Relaxed structures from a DFT study of an O vacancy near the interface of amorphous ZrO2 on amorphous Al2O3

They can include metastable forms and reference structures, such as a clean host or a free molecule. Learned potentials proposed many of the starting structures, and made any amorphous part.

A periodic cell (Al52O157Zr40), relaxed in HSE06:
249
Lattice="11 0 0 0 11 0 0 0 23.5601" pbc="T T T"
O 0.688 4.495 0.083
Zr 10.966 6.516 0.209
Zr 1.143 9.461 0.274
O 2.335 0.127 0.509
Zr 4.599 2.184 0.5
O 9.576 3.032 0.484
O 3.858 5.341 0.529
O 6.902 7.194 0.497
Zr 8.068 1.741 0.768
O 9.734 8.028 1.069
Zr 7.867 8.855 1.054
Zr 4.369 9.96 1.141
O 1.232 7.69 1.392
O 8.479 10.889 1.357
O 4.268 7.697 1.526
O 0.824 1.87 1.607
O 7.4 4.958 1.587
O 6.178 9.772 1.825
O 10.142 5.623 2.035
Zr 5.364 5.704 1.988
O 4.198 1.002 2.132
O 4.981 3.588 2.079
Zr 10.919 3.72 2.097
O 0.533 10.035 2.175
O 6.856 1.56 2.478
Zr 2.01 0.618 2.74
O 3.114 9.761 2.76
O 1.581 4.243 2.932
Zr 10.646 8.305 2.9
O 8.442 9.004 3.106
Zr 8.378 5.346 3.341
O 3.908 5.968 3.438
O 6.699 6.676 3.389
Zr 3.046 7.775 3.414
Zr 7.414 10.803 3.442
O 9.553 3.563 3.603
Zr 5.235 2.323 3.654
O 1.188 7.183 3.841
O 3.076 2.123 4.099
O 9.092 0.707 4.174
O 7.085 3.919 4.201
O 9.482 6.995 4.26
O 1.063 0.687 4.486
Zr 2.743 4.348 4.461
O 6.083 9.578 4.476
O 4.668 3.875 4.779
O 10.957 9.062 4.837
Zr 7.546 7.958 4.864
O 6.594 1.412 5.046
Zr 8.431 2.499 5.032
O 3.522 8.213 5.303
Zr 10.408 10.835 5.552
O 7.663 6.029 5.723
Zr 0.237 7.114 5.669
O 8.539 9.623 5.697
O 1.845 5.694 5.875
Zr 2.373 1.417 6.021
Zr 6.056 4.733 6.03
O 4.224 0.465 6.127
Zr 4.874 9.463 6.172
O 10.097 1.923 6.258
O 10.35 5.447 6.423
O 6.531 8.305 6.622
O 7.885 3.54 6.681
O 4.455 5.87 6.65
O 1.331 10.872 6.799
O 5.037 3.232 7.203
Zr 0.868 4.198 7.158
O 1.116 8.012 7.258
Zr 5.816 1.38 7.53
Zr 3.049 6.892 7.469
Zr 8.614 5.373 7.597
Zr 7.918 9.55 7.649
O 9.986 10.422 7.592
O 7.834 0.801 7.654
O 1.7 2.386 7.798
O 8.969 7.557 7.926
O 5.859 10.314 7.91
O 6.599 5.245 8.042
O 3.779 8.749 7.957
Zr 9.596 1.643 8.247
O 10.116 3.764 8.386
O 1.768 5.495 8.408
Zr 0.801 9.782 8.398
O 3.994 0.959 8.803
Zr 5.165 4.253 9.013
O 6.187 2.403 9.267
O 0.089 0.801 9.471
O 4.189 6.077 9.502
Zr 4.333 10.029 9.548
O 8.704 5.601 9.61
O 8.462 9.512 9.641
Zr 2.294 1.762 9.732
O 3.282 3.616 9.72
O 2.217 10.4 9.784
Zr 9.438 7.533 9.986
O 0.106 8.704 10.013
O 9.011 2.217 10.1
O 5.804 8.535 10.187
Zr 2.251 5.37 10.411
O 2.329 7.42 10.36
O 0.894 3.82 10.643
Zr 9.683 4.105 10.62
O 5.823 0.004 10.671
O 5.645 4.065 11.066
O 10.636 6.128 11.135
Zr 4.512 7.306 11.134
Zr 5.633 1.932 11.152
Zr 7.28 9.706 11.239
Zr 10.221 0.888 11.427
O 3.713 1.593 11.413
O 3.695 9.157 11.466
O 8.41 7.917 11.637
Zr 1.588 8.961 11.564
O 1.323 1.476 11.704
O 8.23 0.425 11.945
O 8.291 4.484 12.15
O 10.236 2.753 12.234
O 3.265 5.897 12.202
O 6.187 6.582 12.23
Al 0.933 3.221 12.349
Al 6.571 4.855 12.278
O 10.969 10.142 12.268
Al 2.746 1.232 12.889
Al 10.803 6.303 12.892
O 6.472 2.138 12.968
O 1.164 7.483 13.045
Al 7.549 7.39 13.149
O 6.952 9.143 13.204
O 0.681 4.794 13.257
O 2.118 10.493 13.399
Al 8.129 1.371 13.528
O 2.232 2.899 13.544
O 9.117 6.357 13.711
O 4.253 0.658 13.816
O 9.835 0.77 13.848
Al 2.756 6.589 13.804
O 6.643 4.645 14.044
Al 0.319 10.692 14.049
Al 8.432 4.586 14.127
O 3.578 8.196 14.128
Al 5.627 1.54 14.421
O 8.677 2.854 14.445
Al 3.585 10.029 14.426
O 7.041 0.49 14.737
O 4.393 5.874 14.663
Al 1.521 4.08 14.851
O 6.776 7.334 14.921
Al 6.853 9.72 14.869
O 0.851 1.2 15.089
Al 10.232 2.131 15.094
Al 4.913 7.542 15.187
Al 5.419 4.63 15.298
O 1.959 5.825 15.267
O 10.811 9.651 15.394
O 10.837 3.831 15.53
O 5.179 9.514 15.453
O 5.226 2.833 15.565
O 8.225 9.18 15.844
O 8.428 5.221 15.977
O 3.056 10.789 15.957
Al 8.21 7.303 16.08
Al 2.179 1.328 16.227
O 2.384 3.178 16.177
O 9.982 7.088 16.393
O 9.613 1.222 16.491
Al 9.322 10.423 16.54
Al 10.229 5.186 16.629
Al 0.053 8.464 16.681
O 4.325 7.365 16.849
Al 2.226 6.241 17.002
O 5.837 4.89 17.062
Al 4.34 10.297 17.172
Al 5.484 2.414 17.33
O 5.276 0.739 17.446
O 1.618 7.92 17.355
Al 7.622 4.675 17.513
O 7.228 2.857 17.551
O 0.681 5.524 17.584
Al 8.488 1.657 17.74
O 7.362 7.133 17.673
O 10.349 9.702 17.814
O 8.009 10.977 17.812
O 2.427 1.526 17.942
Al 2.501 3.37 17.968
Al 5.619 7.611 17.989
O 9.54 4.37 18.12
O 3.15 5.172 18.079
O 5.532 9.336 18.193
O 2.975 10.056 18.417
O 4.357 3.152 18.562
Al 4.855 4.965 18.616
Al 2.115 8.649 18.897
Al 6.871 10.232 18.887
O 1.125 3.547 19.143
O 9.11 2.028 19.318
Al 0.098 5.052 19.253
O 7.578 5.108 19.27
O 5.289 6.565 19.343
Al 2.638 0.496 19.449
Al 8.007 6.945 19.449
Al 10.656 10.359 19.43
O 9.735 6.824 19.681
O 7.652 8.834 19.672
O 0.814 0.613 19.751
Al 8.758 3.804 19.768
O 0.648 8.964 19.856
O 2.996 7.902 20.213
O 6.644 0.396 20.279
O 1.075 6.199 20.285
Al 0.936 2.297 20.375
O 5.273 4.4 20.427
O 2.692 1.993 20.468
Al 3.912 3.205 20.605
Al 10.979 7.543 20.647
O 9.403 10.746 20.58
Al 8.215 1.239 20.69
O 10.197 4.193 20.736
O 3.683 10.628 20.802
O 7.757 2.984 21.016
Al 5.74 6.034 21.115
Al 2.656 6.297 21.071
O 7.25 6.963 21.153
O 2.938 4.522 21.397
Al 7.207 8.694 21.37
Al 3.942 8.884 21.378
Al 5.222 0.27 21.484
O 4.993 2.189 21.617
O 5.629 9.368 21.674
Al 6.319 3.413 21.835
O 4.363 6.924 21.907
O 0.415 2.389 22.088
Al 9.454 10.588 22.337
O 0.051 8.066 22.356
O 8.397 0.982 22.466
Al 10.298 3.837 22.536
O 6.397 5.028 22.513
O 8.312 9.268 22.611
O 2.018 6.391 22.802
O 9.345 5.473 22.932
O 0.03 10.917 23.014
O 3.166 8.864 23.09
Al 2.484 4.534 23.166
O 5.045 0.31 23.299
Al 1.25 1.502 23.445
O 6.498 2.676 23.506
O 2.757 2.759 23.481
Al 7.678 5.694 23.512
Al 3.539 7.057 23.551

A periodic cell (Al52O157Zr40, charge -1, net moment 1 μB), relaxed in HSE06:
249
Lattice="11 0 0 0 11 0 0 0 23.5601" pbc="T T T"
Al 3.517 7.071 0.006
O 0.69 4.509 0.08
Zr 10.985 6.55 0.2
Zr 1.119 9.48 0.31
O 7.044 7.263 0.444
O 2.333 0.15 0.482
Zr 4.579 2.186 0.504
O 9.561 3.063 0.465
O 3.835 5.347 0.528
Zr 8.064 1.772 0.782
O 9.91 8.169 1.036
Zr 7.977 8.885 1.064
Zr 4.4 9.951 1.131
O 1.362 7.664 1.417
O 8.513 10.937 1.371
O 4.304 7.692 1.516
O 0.8 1.886 1.583
O 7.387 4.983 1.586
O 6.225 9.788 1.784
Zr 5.291 5.7 2.047
O 10.147 5.675 2.025
O 4.212 1.018 2.128
O 4.963 3.591 2.082
Zr 10.915 3.739 2.082
O 0.574 10.074 2.158
O 6.874 1.588 2.521
Zr 1.992 0.615 2.714
O 3.132 9.801 2.71
O 1.574 4.189 2.937
Zr 10.795 8.217 2.957
O 8.43 9.005 3.116
Zr 8.364 5.359 3.332
O 3.839 5.959 3.421
O 6.672 6.667 3.412
Zr 2.926 7.819 3.353
Zr 7.413 10.792 3.42
O 9.534 3.563 3.575
Zr 5.214 2.341 3.67
O 1.171 6.914 3.92
O 3.088 2.123 4.116
O 9.058 0.694 4.229
O 7.082 3.94 4.216
O 9.456 6.983 4.287
O 1.049 0.691 4.481
Zr 2.711 4.397 4.476
O 6.097 9.62 4.487
O 4.649 3.924 4.765
Zr 7.547 7.957 4.862
O 0.043 9.036 4.869
Zr 8.424 2.51 5.042
O 6.548 1.479 5.13
O 3.479 8.288 5.226
Zr 10.418 10.801 5.555
Zr 0.22 7.058 5.677
O 8.577 9.569 5.722
O 7.639 6.038 5.767
Zr 2.354 1.419 6.001
Zr 6.033 4.752 6.039
O 1.862 5.641 5.995
O 4.208 0.454 6.135
Zr 4.835 9.443 6.148
O 10.103 1.926 6.274
O 10.324 5.383 6.429
O 6.512 8.314 6.615
O 7.867 3.533 6.696
O 4.452 5.909 6.665
O 1.327 10.862 6.803
O 5.001 3.23 7.195
Zr 0.847 4.158 7.185
O 1.125 7.973 7.295
Zr 5.82 1.371 7.456
O 7.837 0.775 7.632
Zr 8.594 5.359 7.608
Zr 3.019 6.848 7.558
Zr 7.903 9.538 7.646
O 9.994 10.406 7.605
O 1.698 2.363 7.816
O 8.959 7.536 7.946
O 5.845 10.321 7.911
O 3.761 8.737 7.957
O 6.58 5.225 8.068
Zr 9.591 1.614 8.248
O 10.092 3.734 8.419
Zr 0.815 9.742 8.378
O 1.707 5.466 8.478
O 3.975 0.948 8.81
Zr 5.143 4.218 9.006
O 6.171 2.375 9.241
O 0.091 0.796 9.486
O 4.159 6.053 9.487
Zr 4.334 10.024 9.527
O 8.699 5.586 9.626
O 8.459 9.502 9.642
Zr 2.286 1.734 9.732
O 3.262 3.602 9.753
O 2.212 10.372 9.792
Zr 9.44 7.518 9.985
O 0.102 8.698 10.022
O 8.992 2.182 10.109
O 5.805 8.516 10.174
Zr 2.221 5.343 10.444
O 2.329 7.405 10.352
Zr 9.676 4.073 10.61
O 0.87 3.788 10.655
O 5.817 10.982 10.682
Zr 5.631 1.913 11.13
O 5.647 4.048 11.057
O 10.653 6.11 11.129
Zr 4.506 7.291 11.113
Zr 7.276 9.688 11.234
Zr 10.219 0.863 11.421
O 3.715 1.575 11.42
O 3.698 9.136 11.466
O 8.41 7.903 11.64
Zr 1.59 8.954 11.551
O 1.317 1.455 11.72
O 8.232 0.398 11.953
O 10.22 2.724 12.244
O 8.289 4.47 12.152
O 3.272 5.903 12.213
O 6.184 6.571 12.222
Al 6.57 4.843 12.266
O 10.968 10.125 12.279
Al 0.916 3.192 12.356
Al 2.747 1.224 12.892
Al 10.804 6.292 12.885
O 6.473 2.128 12.953
O 1.165 7.471 13.044
Al 7.543 7.379 13.146
O 6.946 9.13 13.205
O 0.678 4.779 13.251
O 2.12 10.489 13.403
Al 8.131 1.366 13.519
O 2.23 2.893 13.543
O 9.12 6.346 13.706
O 4.25 0.659 13.831
Al 2.757 6.598 13.806
O 9.827 0.754 13.867
O 6.641 4.645 14.035
Al 0.32 10.686 14.049
Al 8.43 4.58 14.114
O 3.571 8.201 14.146
Al 5.628 1.546 14.413
O 8.672 2.849 14.448
Al 3.582 10.028 14.431
O 7.04 0.493 14.733
O 4.393 5.885 14.674
Al 1.52 4.076 14.845
O 6.777 7.327 14.922
Al 6.854 9.726 14.862
O 0.851 1.198 15.089
Al 10.228 2.125 15.094
Al 4.915 7.55 15.193
Al 5.424 4.641 15.293
O 1.957 5.822 15.261
O 10.815 9.649 15.397
O 5.226 2.847 15.55
O 10.835 3.828 15.523
O 5.184 9.517 15.455
O 8.226 9.185 15.836
O 8.424 5.223 15.969
O 3.047 10.779 15.961
Al 8.207 7.308 16.079
Al 2.182 1.325 16.226
O 2.384 3.177 16.173
O 9.978 7.09 16.39
O 9.618 1.227 16.5
Al 9.322 10.428 16.535
Al 10.223 5.185 16.618
Al 0.051 8.465 16.686
O 4.334 7.387 16.857
Al 2.217 6.239 16.997
O 5.841 4.898 17.057
Al 4.347 10.299 17.168
Al 5.479 2.427 17.314
O 5.261 0.756 17.406
O 1.618 7.919 17.353
O 7.224 2.858 17.536
Al 7.626 4.67 17.505
O 0.676 5.521 17.57
Al 8.483 1.661 17.739
O 7.364 7.157 17.675
O 10.342 9.707 17.813
O 8.006 10.982 17.808
O 2.433 1.529 17.939
Al 2.505 3.372 17.965
Al 5.624 7.63 17.997
O 9.535 4.369 18.105
O 3.153 5.177 18.067
O 5.548 9.357 18.202
O 2.984 10.059 18.414
O 4.362 3.163 18.555
Al 4.859 4.977 18.613
Al 2.125 8.651 18.894
Al 6.897 10.228 18.908
O 1.122 3.551 19.131
Al 0.097 5.061 19.244
O 9.097 2.05 19.314
O 7.578 5.118 19.254
O 5.287 6.576 19.341
Al 2.65 0.499 19.449
Al 8.017 6.954 19.444
Al 10.661 10.369 19.426
O 0.825 0.619 19.744
O 9.748 6.818 19.654
O 7.681 8.842 19.691
Al 8.756 3.822 19.766
O 0.651 8.97 19.837
O 1.097 6.209 20.248
O 3.006 7.917 20.214
O 6.651 0.413 20.273
Al 0.945 2.303 20.367
O 5.276 4.415 20.424
O 2.7 2.004 20.457
Al 3.92 3.215 20.605
Al 10.991 7.542 20.625
O 9.408 10.786 20.564
Al 8.212 1.266 20.694
O 10.195 4.221 20.724
O 3.694 10.637 20.795
O 7.757 3.011 21.02
Al 5.74 6.046 21.12
Al 2.665 6.309 21.066
O 7.255 6.965 21.136
O 2.939 4.53 21.385
Al 7.227 8.691 21.396
Al 3.949 8.894 21.39
Al 5.231 0.28 21.483
O 5.003 2.199 21.604
O 5.643 9.375 21.663
Al 6.32 3.428 21.85
O 4.363 6.93 21.912
O 0.411 2.413 22.07
O 0.062 8.054 22.319
Al 9.468 10.63 22.32
O 8.396 1.01 22.468
Al 10.301 3.865 22.528
O 6.406 5.048 22.516
O 8.35 9.302 22.594
O 2.014 6.396 22.78
O 9.364 5.498 22.927
O 0.041 10.948 22.987
O 3.176 8.873 23.091
Al 2.479 4.542 23.157
O 5.049 0.323 23.288
Al 1.235 1.504 23.429
O 6.483 2.689 23.517
O 2.75 2.768 23.462
Al 7.693 5.706 23.521

A periodic cell (Al104O315Zr80, charge +2), relaxed in HSE06:
499
Lattice="11 11 0 -11 11 0 0 0 23.5601" pbc="T T T"
Al 3.281 7.1 0.097
O 0.708 15.497 0.125
Zr 0.027 17.536 0.134
Al 3.287 18.129 0.05
O 0.728 4.488 0.212
Zr 0.032 6.545 0.184
Zr 1.11 20.442 0.309
Zr 1.115 9.456 0.375
Zr -6.345 13.208 0.361
Zr 4.594 13.194 0.409
O -3.898 7.231 0.506
O 7.121 7.237 0.48
O -8.713 11.151 0.534
O -1.383 14.074 0.5
O 3.725 16.409 0.541
O -1.392 3.074 0.604
O 3.725 5.373 0.567
O 2.308 11.139 0.572
Zr -2.854 12.754 0.754
Zr 8.098 12.79 0.82
Zr 8.072 8.845 1.034
Zr -6.49 9.976 1.012
O -0.94 8.207 1.079
Zr -2.972 8.903 1.057
Zr 4.447 9.946 1.053
O -0.909 19.241 1.051
O 1.659 7.549 1.235
O 1.639 18.569 1.229
O -6.617 7.75 1.395
O -2.393 10.909 1.359
O 8.524 10.93 1.42
O 4.356 7.683 1.489
O -3.567 4.956 1.62
O -3.583 15.982 1.575
O 0.903 1.996 1.657
O 6.288 9.725 1.719
O 0.854 12.923 1.655
O -4.684 9.802 1.752
Zr 5.331 5.713 1.925
Zr -5.663 5.75 1.851
O -6.583 12.016 1.921
O 4.391 12.019 2.006
O -5.996 14.622 2.006
O 4.963 14.638 1.966
O -0.773 5.721 2.12
Zr 0.02 14.79 2.128
O -0.753 16.84 2.086
Zr -0.03 3.82 2.155
O 0.684 9.867 2.339
O 0.732 20.823 2.315
O -4.016 12.598 2.479
O -7.69 9.854 2.633
O 3.255 9.803 2.687
Zr -8.99 11.512 2.669
O 7.058 12.669 2.733
Zr 2.038 11.566 2.763
Zr -0.261 18.973 3.033
Zr -0.402 8.176 3.089
O 8.484 8.912 3.116
O -2.502 8.982 3.122
O 1.612 15.294 3.072
Zr 3.066 18.913 3.216
O -4.295 6.724 3.332
Zr 2.972 7.845 3.269
Zr 7.389 10.708 3.289
Zr -2.688 16.34 3.348
O 3.818 5.947 3.409
O 6.628 6.634 3.404
O 3.999 17.12 3.373
Zr -2.777 5.355 3.453
Zr -3.556 10.805 3.452
Zr -5.745 13.281 3.503
O -1.483 14.61 3.539
Zr 5.082 13.417 3.591
O -1.419 3.532 3.8
O 1.201 4.137 3.764
O 1.184 7.219 3.841
O 1.38 17.995 3.79
O -7.715 12.518 3.972
O -1.873 11.74 4.134
O 3.247 12.588 4.103
O -3.987 14.924 4.199
O 6.888 14.927 4.185
O -1.625 6.976 4.364
O -10.058 11.743 4.43
O -1.559 17.927 4.357
O -4.915 9.536 4.454
O 8.869 11.516 4.477
O 0.961 11.729 4.465
O 6.202 9.651 4.55
Zr 2.592 16.057 4.592
O 4.341 14.944 4.696
O -6.474 14.691 4.787
Zr 2.933 4.889 4.919
Zr 7.484 7.928 4.916
Zr -3.512 7.977 4.863
O -4.392 12.362 4.947
O 0.062 19.949 4.873
O -0.142 8.988 5.019
Zr 8.05 13.381 5.04
Zr -2.589 13.491 4.965
O 3.582 8.307 5.119
O -7.509 8.437 5.103
O 6.192 12.587 5.259
Zr 0.071 3.678 5.457
Zr 10.449 10.721 5.549
Zr -0.618 10.86 5.555
O -3.532 5.992 5.658
O -2.548 9.733 5.657
O 1.79 14.458 5.66
Zr -8.489 12.259 5.796
O -3.461 17.008 5.776
O 8.79 9.214 5.893
O 1.63 5.991 6.037
Zr 2.284 12.436 5.966
Zr -5.019 15.622 6.014
Zr 5.764 15.79 5.988
O 1.936 3.164 6.111
Zr -0.056 7.176 6.08
O -0.93 2.076 6.165
O -0.881 5.199 6.155
Zr -6.16 9.395 6.163
Zr 4.769 9.459 6.213
O -6.71 11.387 6.22
O 1.527 17.02 6.165
Zr -0.227 18.197 6.155
O -1.012 12.93 6.286
O -0.819 16.181 6.31
O 4.149 5.719 6.414
O 4.042 11.398 6.352
O 4.114 16.96 6.477
O -3.291 3.511 6.631
O -4.447 8.319 6.671
O 6.503 8.371 6.684
O -3.268 14.459 6.663
O 1.22 10.931 6.791
O -9.686 11.013 6.814
O -6.046 14.206 7.24
O 4.824 14.32 7.214
Zr 0.735 15.169 7.23
O 1.139 8.178 7.389
O 7.776 11.888 7.437
O 1.052 19.212 7.444
Zr 5.658 12.455 7.459
Zr -2.522 5.288 7.56
Zr 2.827 6.886 7.619
O -1.561 7.275 7.635
Zr -3.182 9.739 7.596
Zr 7.815 9.768 7.592
O -1.107 10.479 7.618
O 9.946 10.607 7.628
Zr -5.282 12.378 7.601
Zr -2.476 16.223 7.602
O -3.254 11.834 7.721
Zr 2.809 17.949 7.684
O -1.536 18.191 7.782
O 5.825 10.414 7.939
O 1.56 13.359 7.921
O -4.573 5.312 7.951
O 3.783 8.742 7.959
O -7.269 8.766 7.964
O -5.189 10.319 7.982
O -4.549 16.232 7.996
Zr -1.509 1.754 8.248
Zr -1.444 12.624 8.284
O -1 14.745 8.434
O -1.253 3.771 8.454
Zr 0.739 9.902 8.477
O 1.541 16.483 8.543
Zr 0.761 20.962 8.506
O 1.532 5.778 8.588
O -7.132 11.977 8.828
O 4.022 12.063 8.946
Zr 5.087 15.271 9.036
Zr -5.921 15.23 9.062
O 6.194 13.477 9.202
O -4.882 13.394 9.328
O 0.245 1.056 9.366
O 8.336 9.264 9.45
O 3.141 3.588 9.547
O 4.091 6.057 9.46
O -2.638 9.262 9.491
O -0.013 11.756 9.541
O 4.086 17.098 9.451
O -2.446 5.671 9.584
Zr -6.711 10.013 9.575
Zr 4.317 10.062 9.563
O -2.422 16.576 9.624
O 2.204 10.476 9.783
Zr 2.251 12.812 9.795
O 3.213 14.677 9.774
Zr -1.521 7.471 9.929
O -8.817 10.422 9.907
Zr -8.732 12.795 9.942
O 0.085 8.721 10.04
Zr -1.529 18.442 9.951
O 0.012 19.82 10.032
O -2.03 2.05 10.127
O -2.063 13.198 10.134
O -5.236 8.528 10.188
O 5.739 8.536 10.196
O 2.231 18.425 10.268
Zr 2.11 5.382 10.361
O 2.346 7.49 10.439
Zr 2.126 16.365 10.494
Zr -1.398 4.104 10.571
O 0.877 3.728 10.653
O -5.228 10.98 10.706
O 5.861 11 10.667
O 0.822 14.759 10.656
Zr -1.411 15.067 10.658
O -0.379 6.044 11.095
Zr -6.505 7.266 11.114
Zr 4.412 7.319 11.137
Zr 5.58 12.925 11.077
O -5.48 15.036 11.116
O 5.577 15.08 11.063
O -0.36 17.106 11.114
Zr -3.731 9.636 11.198
Zr 7.263 9.625 11.195
Zr -5.371 12.9 11.221
Zr -0.796 0.892 11.473
O -7.336 9.089 11.469
O 3.686 9.229 11.481
Zr -0.82 11.876 11.493
O -7.334 12.649 11.479
O 3.681 12.636 11.468
O -2.526 7.904 11.613
Zr 1.581 8.993 11.617
O -2.559 18.875 11.6
Zr 1.551 19.95 11.584
O 1.284 1.455 11.81
O 1.279 12.465 11.752
O 8.261 11.306 11.936
O -2.813 11.372 11.932
O -2.756 4.457 12.084
O -2.795 15.453 12.142
O -0.826 2.768 12.202
O 3.229 5.906 12.199
O -4.81 6.58 12.191
O 6.155 6.58 12.205
O 3.238 16.949 12.2
Al -4.461 4.844 12.259
O -0.065 10.141 12.297
O -0.824 13.76 12.275
Al -4.515 15.854 12.294
O -0.026 21.133 12.285
Al 0.873 3.238 12.386
Al 0.883 14.201 12.377
Al -0.23 6.293 12.87
Al 2.723 12.239 12.928
O 6.461 13.093 12.892
Al -0.225 17.295 12.895
O 1.11 7.483 13.029
Al -8.285 12.247 12.985
O -4.535 13.125 13.011
O 1.13 18.475 13.037
Al -3.437 7.366 13.118
Al -3.465 18.357 13.12
O -4.049 9.116 13.155
O 6.943 9.109 13.155
O 0.688 15.806 13.223
O 0.637 4.799 13.263
O -8.883 10.483 13.417
O 2.095 10.483 13.408
Al -2.897 12.345 13.548
Al 8.108 12.342 13.488
O 2.196 2.925 13.569
O 2.203 13.907 13.558
O -1.909 6.315 13.669
O -1.904 17.316 13.679
Al 2.741 6.578 13.799
O -6.754 11.664 13.834
O 4.226 11.657 13.833
O -1.184 11.768 13.843
O 9.855 11.796 13.795
Al 2.747 17.599 13.821
O -4.369 4.642 14.019
Al -2.587 4.567 14.125
O 3.552 8.19 14.114
Al -10.677 10.687 14.059
Al 0.308 10.688 14.07
O -4.393 15.648 14.054
Al -2.612 15.566 14.14
O -7.453 8.196 14.154
O -2.351 2.833 14.416
Al -7.423 10.019 14.444
Al 3.574 10.02 14.427
Al 5.621 12.536 14.382
Al -5.38 12.519 14.481
O -2.358 13.837 14.464
O 4.376 5.88 14.67
O -3.969 11.449 14.736
O 7.029 11.468 14.688
O 4.394 16.882 14.652
Al -4.149 9.673 14.844
Al 6.844 9.695 14.829
Al 1.502 4.087 14.871
O -4.223 7.347 14.9
O 6.773 7.338 14.902
Al 1.521 15.077 14.859
O 0.846 1.194 15.095
Al -0.789 2.128 15.088
O 0.84 12.197 15.091
Al -0.785 13.133 15.097
Al -6.096 7.545 15.194
Al 4.899 7.547 15.182
O 1.945 5.825 15.258
Al -5.607 15.636 15.315
Al 5.415 15.631 15.286
O 1.96 16.818 15.259
O -5.825 9.501 15.437
O 5.171 9.501 15.424
O -0.205 9.642 15.394
O -0.211 20.649 15.385
O -0.189 3.819 15.517
O 5.229 13.838 15.527
O -0.176 14.835 15.494
O -5.793 13.847 15.574
O -2.777 9.169 15.834
O 8.209 9.182 15.829
O -2.582 5.209 15.963
O -7.952 10.794 15.959
O 3.036 10.771 15.955
O -2.585 16.216 15.971
Al -2.804 7.305 16.088
Al -2.809 18.312 16.085
O 2.368 3.18 16.187
Al -8.83 12.327 16.248
Al 2.177 12.317 16.233
O 2.382 14.172 16.179
O -1.03 7.077 16.381
O -1.031 18.086 16.375
Al -1.683 10.412 16.538
Al 9.302 10.415 16.543
O -1.395 12.213 16.485
O 9.587 12.213 16.47
Al -0.779 5.183 16.619
Al -0.776 16.189 16.61
Al 0.048 8.452 16.678
Al 0.044 19.461 16.673
O -6.673 7.363 16.858
O 4.328 7.377 16.851
Al 2.229 6.239 16.995
Al 2.236 17.236 16.999
O -5.166 15.884 17.074
O 5.836 15.879 17.05
Al -6.658 10.312 17.174
Al 4.339 10.304 17.165
O 1.613 7.91 17.341
Al -5.52 13.438 17.337
Al 5.483 13.427 17.3
O 1.612 18.915 17.329
O -5.735 11.765 17.374
O 5.261 11.757 17.393
Al -3.376 4.653 17.5
O 0.69 5.495 17.55
O 7.228 13.849 17.516
O -3.77 13.851 17.546
Al -3.376 15.662 17.508
O 0.693 16.498 17.544
O -3.652 7.138 17.675
Al -2.517 12.645 17.738
Al 8.478 12.652 17.74
O -3.651 18.151 17.675
O -0.652 9.693 17.808
O -2.985 10.961 17.809
O 8.013 10.97 17.823
O -0.655 20.705 17.807
O 2.456 12.525 17.942
Al 2.495 3.383 17.974
Al -5.389 7.624 18.008
Al 5.613 7.634 17.999
O -8.563 12.539 17.955
Al 2.517 14.367 17.969
O -1.449 4.369 18.116
O 3.165 5.176 18.074
O -1.438 15.366 18.106
O 3.17 16.167 18.076
O -5.455 9.356 18.193
O 5.546 9.362 18.191
O -8.033 10.069 18.39
O 2.978 10.052 18.399
Al 4.871 4.988 18.633
O -6.635 14.162 18.597
O 4.389 14.16 18.586
Al 4.882 15.974 18.623
Al 2.125 8.641 18.88
Al -4.082 10.192 18.901
Al 6.898 10.216 18.912
Al 2.122 19.653 18.863
O 1.143 14.53 19.139
O 1.129 3.546 19.15
Al 0.105 5.05 19.228
O -3.423 5.092 19.247
Al 0.124 16.031 19.217
O -1.924 2.054 19.32
O -1.88 13.037 19.304
O -3.404 16.107 19.252
O -5.702 6.569 19.362
O 5.293 6.59 19.361
Al -0.318 10.359 19.413
Al 2.663 11.483 19.446
Al -0.335 21.373 19.418
Al -3.003 6.916 19.455
Al -8.357 11.496 19.452
Al -3.003 17.935 19.455
O -1.271 6.798 19.675
O -3.337 8.795 19.7
O 7.659 8.822 19.703
O -1.276 17.835 19.668
Al -2.224 3.824 19.779
O 0.66 8.96 19.838
O -10.182 11.63 19.763
O 0.841 11.61 19.751
Al -2.208 14.816 19.756
O 0.664 19.981 19.829
O 1.107 6.216 20.184
O 3.022 7.904 20.183
O 1.107 17.22 20.168
O 3.026 18.904 20.152
O -4.317 11.395 20.251
O 6.669 11.406 20.288
Al 0.959 2.309 20.396
Al 0.978 13.287 20.382
O -5.686 15.428 20.439
O -8.292 12.986 20.488
O 2.732 12.979 20.467
O 5.325 15.412 20.466
Al -0.004 7.528 20.608
O -1.574 10.752 20.555
O 9.416 10.788 20.57
Al -7.055 14.199 20.56
Al 3.955 14.196 20.575
Al 0.002 18.541 20.587
O -7.278 10.616 20.744
Al -2.755 12.254 20.682
Al 8.223 12.275 20.717
O -0.773 15.213 20.733
O -0.783 4.208 20.756
O 3.714 10.606 20.774
Al 2.674 6.293 21.011
O -3.197 14.012 21.02
Al 2.679 17.292 20.989
O 7.801 14.032 21.076
Al -5.303 6.058 21.18
Al 5.694 6.071 21.167
O -3.747 6.917 21.181
O -3.752 17.939 21.18
O 2.965 4.512 21.341
O 2.963 15.511 21.339
Al -3.77 8.654 21.405
Al 7.23 8.674 21.404
Al -7.056 8.862 21.36
Al 3.947 8.853 21.392
Al 5.241 11.249 21.448
Al -5.744 11.256 21.4
O -5.96 13.209 21.574
O 5.027 13.206 21.625
O -5.355 9.336 21.666
O 5.644 9.341 21.688
Al -4.646 14.451 21.805
O -6.699 6.937 21.926
Al 6.338 14.45 21.856
O 4.298 6.932 21.95
O 0.416 2.422 22.119
O 0.428 13.39 22.091
O 0.05 8.03 22.322
Al -1.499 10.596 22.305
Al 9.495 10.633 22.314
O 0.061 19.061 22.297
O -2.551 11.989 22.449
O 8.45 12.027 22.505
Al -0.676 14.832 22.534
Al -0.692 3.842 22.569
O -4.649 5.049 22.626
O -2.624 9.265 22.595
O 8.378 9.295 22.597
O -4.647 16.049 22.577
O 1.935 17.337 22.648
O 1.931 6.311 22.671
O -1.604 16.483 22.94
O -1.596 5.457 22.978
O -7.899 8.921 23.024
O 0.047 10.916 23.049
Al 2.486 4.525 23.102
O 3.131 8.904 23.081
Al 2.475 15.536 23.101
O 0.023 21.947 23.076
O -5.912 11.323 23.174
O 5.059 11.306 23.232
O -8.232 13.761 23.425
O 2.739 13.763 23.439
Al 1.273 1.552 23.474
Al -3.271 5.683 23.539
Al 1.247 12.517 23.479
O -4.425 13.685 23.468
O 6.543 13.666 23.531
Al -3.281 16.681 23.489
